Relaxed structures from a DFT study of EtOH adsorbed on bare Si0.5Ge0.5(100), with buckled dimers (p(2×2))

They can include metastable forms and reference structures, such as a clean host or a free molecule. Learned potentials proposed many of the starting structures, and made any amorphous part.

A slab (C2Ge28H22OSi28), relaxed in r2SCAN+rVV10 with the first 32 atoms held:
81
Lattice="11.0667 0 0 0 11.0667 0 0 0 31" pbc="T T F"
H 3.598 0.842 5.015
H 9.121 0.841 5.006
H 4.704 1.916 5.021
H 10.257 1.954 5.036
H 0.807 3.582 5.037
H 6.372 3.599 5.017
H 1.93 4.685 5.029
H 7.483 4.721 5.046
H 9.133 6.326 5.044
H 3.584 6.371 5
H 4.724 7.489 5.036
H 10.237 7.505 5.044
H 0.831 9.102 5.049
H 6.342 9.119 5.042
H 1.928 10.234 5.017
H 7.467 10.225 5.018
Ge 2.767 0 5.959
Ge 8.3 0 5.959
Si 0 2.767 5.959
Ge 5.533 2.767 5.959
Ge 2.767 5.533 5.959
Si 8.3 5.533 5.959
Si 0 8.3 5.959
Si 5.533 8.3 5.959
Si 1.383 1.383 7.343
Ge 6.917 1.383 7.343
Si 4.15 4.15 7.343
Ge 9.683 4.15 7.343
Si 1.383 6.917 7.343
Si 6.917 6.917 7.343
Ge 4.15 9.683 7.343
Ge 9.683 9.683 7.343
Si 2.711 2.829 8.671
Si 0.039 5.524 8.7
Ge 5.544 5.517 8.725
Ge 2.77 8.252 8.74
Si 8.246 8.323 8.688
Si 5.549 11.06 8.714
Ge 0.006 0.031 8.765
Ge 8.345 2.719 8.792
Ge 4.097 1.396 9.968
Ge 9.645 6.91 9.978
Si 1.404 9.664 10.046
Si 1.351 4.15 10.134
Si 6.945 4.136 10.066
Si 9.732 1.384 10.242
Ge 4.188 6.904 10.23
Ge 6.903 9.693 10.178
Si 2.766 11.046 11.323
Ge 5.515 2.773 11.409
Si 8.27 5.544 11.358
Ge 11.024 8.325 11.391
Si 0.047 2.768 11.575
Ge 2.713 5.51 11.623
Si 5.546 8.32 11.634
Ge 8.36 11.054 11.671
Si 1.509 1.308 12.785
Si 4.053 9.743 12.83
Ge 9.618 4.215 12.871
Si 7.037 6.919 12.858
Ge 6.978 1.533 13.031
Ge 4.059 4.012 13.044
Ge 1.448 7.11 13.011
Si 9.704 9.53 12.988
Si 4.85 0.705 13.629
Si 6.176 4.891 13.642
Si 10.392 6.327 13.656
Si 0.619 10.471 13.857
Ge 3.106 2.184 14.482
Ge 7.866 3.363 14.511
Ge 8.681 7.85 14.488
Ge 2.428 8.879 14.492
H 10.565 1.923 14.999
H 9.404 0.681 15.53
O 0.288 0.085 15.6
C 10.352 1.167 15.758
H 1.143 0.407 15.944
C 10.425 1.711 17.155
H 0.335 2.16 17.348
H 9.672 2.493 17.26
H 10.229 0.934 17.894

A slab (C2Ge28H22OSi28), relaxed in r2SCAN+rVV10 with the first 32 atoms held:
81
Lattice="11.0667 0 0 0 11.0667 0 0 0 31" pbc="T T F"
H 3.598 0.842 5.015
H 9.121 0.841 5.006
H 4.704 1.916 5.021
H 10.257 1.954 5.036
H 0.807 3.582 5.037
H 6.372 3.599 5.017
H 1.93 4.685 5.029
H 7.483 4.721 5.046
H 9.133 6.326 5.044
H 3.584 6.371 5
H 4.724 7.489 5.036
H 10.237 7.505 5.044
H 0.831 9.102 5.049
H 6.342 9.119 5.042
H 1.928 10.234 5.017
H 7.467 10.225 5.018
Ge 2.767 0 5.959
Ge 8.3 0 5.959
Si 0 2.767 5.959
Ge 5.533 2.767 5.959
Ge 2.767 5.533 5.959
Si 8.3 5.533 5.959
Si 0 8.3 5.959
Si 5.533 8.3 5.959
Si 1.383 1.383 7.343
Ge 6.917 1.383 7.343
Si 4.15 4.15 7.343
Ge 9.683 4.15 7.343
Si 1.383 6.917 7.343
Si 6.917 6.917 7.343
Ge 4.15 9.683 7.343
Ge 9.683 9.683 7.343
Si 2.713 2.827 8.673
Si 0.05 5.524 8.699
Ge 5.543 5.517 8.723
Ge 2.767 8.257 8.744
Si 8.242 8.327 8.685
Si 5.537 11.06 8.714
Ge 0.006 0.031 8.766
Ge 8.348 2.716 8.787
Ge 4.092 1.394 9.981
Ge 9.639 6.904 9.961
Si 6.937 4.122 10.054
Si 1.364 4.154 10.141
Si 1.404 9.672 10.058
Si 9.736 1.384 10.24
Ge 4.185 6.907 10.23
Ge 6.891 9.694 10.174
Si 8.272 5.534 11.324
Ge 5.501 2.773 11.402
Ge 11.026 8.316 11.393
Si 2.753 11.052 11.36
Si 0.045 2.78 11.571
Ge 2.746 5.495 11.639
Si 5.547 8.314 11.639
Ge 8.332 0.006 11.655
Si 1.504 1.371 12.843
Si 7.047 6.872 12.807
Si 4.063 9.755 12.847
Ge 9.607 4.209 12.85
Ge 6.984 1.56 13.03
Ge 4.141 4.009 13.027
Ge 1.445 7.089 13.014
Si 9.637 9.536 12.991
Si 4.861 0.732 13.636
Si 10.386 6.304 13.646
Si 0.638 10.413 13.603
Si 6.171 4.965 13.893
Ge 3.141 2.228 14.521
Ge 7.936 3.325 14.54
Ge 8.655 7.819 14.452
Ge 2.364 8.923 14.463
H 5.168 7.558 15.121
H 3.92 6.327 15.421
O 5.829 5.644 15.637
C 4.853 6.751 15.787
H 6.682 5.927 16.015
C 4.79 7.171 17.226
H 4.051 7.968 17.32
H 5.751 7.566 17.563
H 4.494 6.341 17.867

A slab (C2Ge28H22OSi28), relaxed in r2SCAN+rVV10 with the first 32 atoms held:
81
Lattice="11.0667 0 0 0 11.0667 0 0 0 31" pbc="T T F"
H 3.598 0.842 5.015
H 9.121 0.841 5.006
H 4.704 1.916 5.021
H 10.257 1.954 5.036
H 0.807 3.582 5.037
H 6.372 3.599 5.017
H 1.93 4.685 5.029
H 7.483 4.721 5.046
H 9.133 6.326 5.044
H 3.584 6.371 5
H 4.724 7.489 5.036
H 10.237 7.505 5.044
H 0.831 9.102 5.049
H 6.342 9.119 5.042
H 1.928 10.234 5.017
H 7.467 10.225 5.018
Ge 2.767 0 5.959
Ge 8.3 0 5.959
Si 0 2.767 5.959
Ge 5.533 2.767 5.959
Ge 2.767 5.533 5.959
Si 8.3 5.533 5.959
Si 0 8.3 5.959
Si 5.533 8.3 5.959
Si 1.383 1.383 7.343
Ge 6.917 1.383 7.343
Si 4.15 4.15 7.343
Ge 9.683 4.15 7.343
Si 1.383 6.917 7.343
Si 6.917 6.917 7.343
Ge 4.15 9.683 7.343
Ge 9.683 9.683 7.343
Si 2.714 2.826 8.675
Si 0.043 5.525 8.703
Ge 5.537 5.519 8.72
Ge 2.768 8.256 8.742
Si 8.243 8.326 8.685
Si 5.541 11.062 8.719
Ge 0.009 0.034 8.76
Ge 8.349 2.715 8.787
Ge 4.108 1.412 9.989
Si 6.957 4.152 10.045
Ge 9.658 6.934 9.972
Si 1.42 9.691 10.047
Si 1.352 4.139 10.14
Si 9.732 1.372 10.239
Ge 4.173 6.893 10.231
Ge 6.887 9.681 10.177
Si 8.284 5.553 11.326
Ge 5.564 2.776 11.409
Ge 0.02 8.322 11.387
Si 2.777 11.058 11.359
Si 0.036 2.76 11.576
Ge 2.717 5.488 11.637
Si 5.538 8.293 11.636
Ge 8.359 11.031 11.655
Si 1.482 1.317 12.84
Ge 9.586 4.214 12.816
Si 7.028 6.874 12.844
Si 4.04 9.701 12.851
Ge 6.99 1.499 13.035
Ge 4.075 3.978 13.041
Ge 1.38 7.062 12.994
Si 9.647 9.479 12.989
Si 4.866 0.655 13.645
Si 6.199 4.833 13.634
Si 0.648 10.334 13.603
Si 10.415 6.185 13.903
Ge 3.146 2.152 14.502
Ge 7.913 3.317 14.505
Ge 8.641 7.809 14.486
Ge 2.374 8.839 14.484
H 0.432 3.635 15.148
H 1.645 4.903 15.446
O 10.783 5.532 15.651
C 0.722 4.454 15.81
H 9.942 5.239 16.045
C 0.791 4.045 17.253
H 1.549 3.267 17.353
H 10.906 3.628 17.59
H 1.065 4.886 17.889

A slab (C2Ge28H22OSi28), relaxed in r2SCAN+rVV10 with the first 32 atoms held:
81
Lattice="11.0667 0 0 0 11.0667 0 0 0 31" pbc="T T F"
H 3.598 0.842 5.015
H 9.121 0.841 5.006
H 4.704 1.916 5.021
H 10.257 1.954 5.036
H 0.807 3.582 5.037
H 6.372 3.599 5.017
H 1.93 4.685 5.029
H 7.483 4.721 5.046
H 9.133 6.326 5.044
H 3.584 6.371 5
H 4.724 7.489 5.036
H 10.237 7.505 5.044
H 0.831 9.102 5.049
H 6.342 9.119 5.042
H 1.928 10.234 5.017
H 7.467 10.225 5.018
Ge 2.767 0 5.959
Ge 8.3 0 5.959
Si 0 2.767 5.959
Ge 5.533 2.767 5.959
Ge 2.767 5.533 5.959
Si 8.3 5.533 5.959
Si 0 8.3 5.959
Si 5.533 8.3 5.959
Si 1.383 1.383 7.343
Ge 6.917 1.383 7.343
Si 4.15 4.15 7.343
Ge 9.683 4.15 7.343
Si 1.383 6.917 7.343
Si 6.917 6.917 7.343
Ge 4.15 9.683 7.343
Ge 9.683 9.683 7.343
Si 2.714 2.826 8.675
Si 0.044 5.525 8.703
Ge 5.536 5.519 8.72
Ge 2.768 8.256 8.742
Si 8.244 8.326 8.685
Si 5.541 11.062 8.719
Ge 0.009 0.033 8.761
Ge 8.349 2.715 8.787
Ge 4.109 1.413 9.99
Si 6.957 4.152 10.044
Ge 9.659 6.934 9.972
Si 1.421 9.69 10.049
Si 1.351 4.138 10.14
Si 9.732 1.371 10.238
Ge 4.172 6.892 10.232
Ge 6.887 9.68 10.177
Si 8.283 5.553 11.324
Ge 5.566 2.777 11.409
Ge 0.022 8.321 11.39
Si 2.778 11.058 11.359
Si 0.035 2.758 11.575
Ge 2.716 5.487 11.638
Si 5.537 8.292 11.636
Ge 8.359 11.03 11.656
Si 1.48 1.314 12.84
Ge 9.584 4.213 12.812
Si 7.027 6.872 12.842
Si 4.04 9.699 12.852
Ge 6.989 1.497 13.035
Ge 4.073 3.976 13.042
Ge 1.379 7.058 12.999
Si 9.645 9.477 12.991
Si 4.865 0.653 13.645
Si 6.197 4.831 13.633
Si 0.646 10.332 13.603
Si 10.413 6.181 13.906
Ge 3.144 2.15 14.502
Ge 7.912 3.316 14.503
Ge 8.638 7.805 14.487
Ge 2.373 8.839 14.486
H 0.428 3.63 15.113
H 1.632 4.885 15.491
O 10.764 5.511 15.652
C 0.697 4.427 15.811
H 9.916 5.214 16.03
C 0.716 3.97 17.24
H 1.469 3.187 17.34
H 10.82 3.545 17.53
H 0.97 4.788 17.913
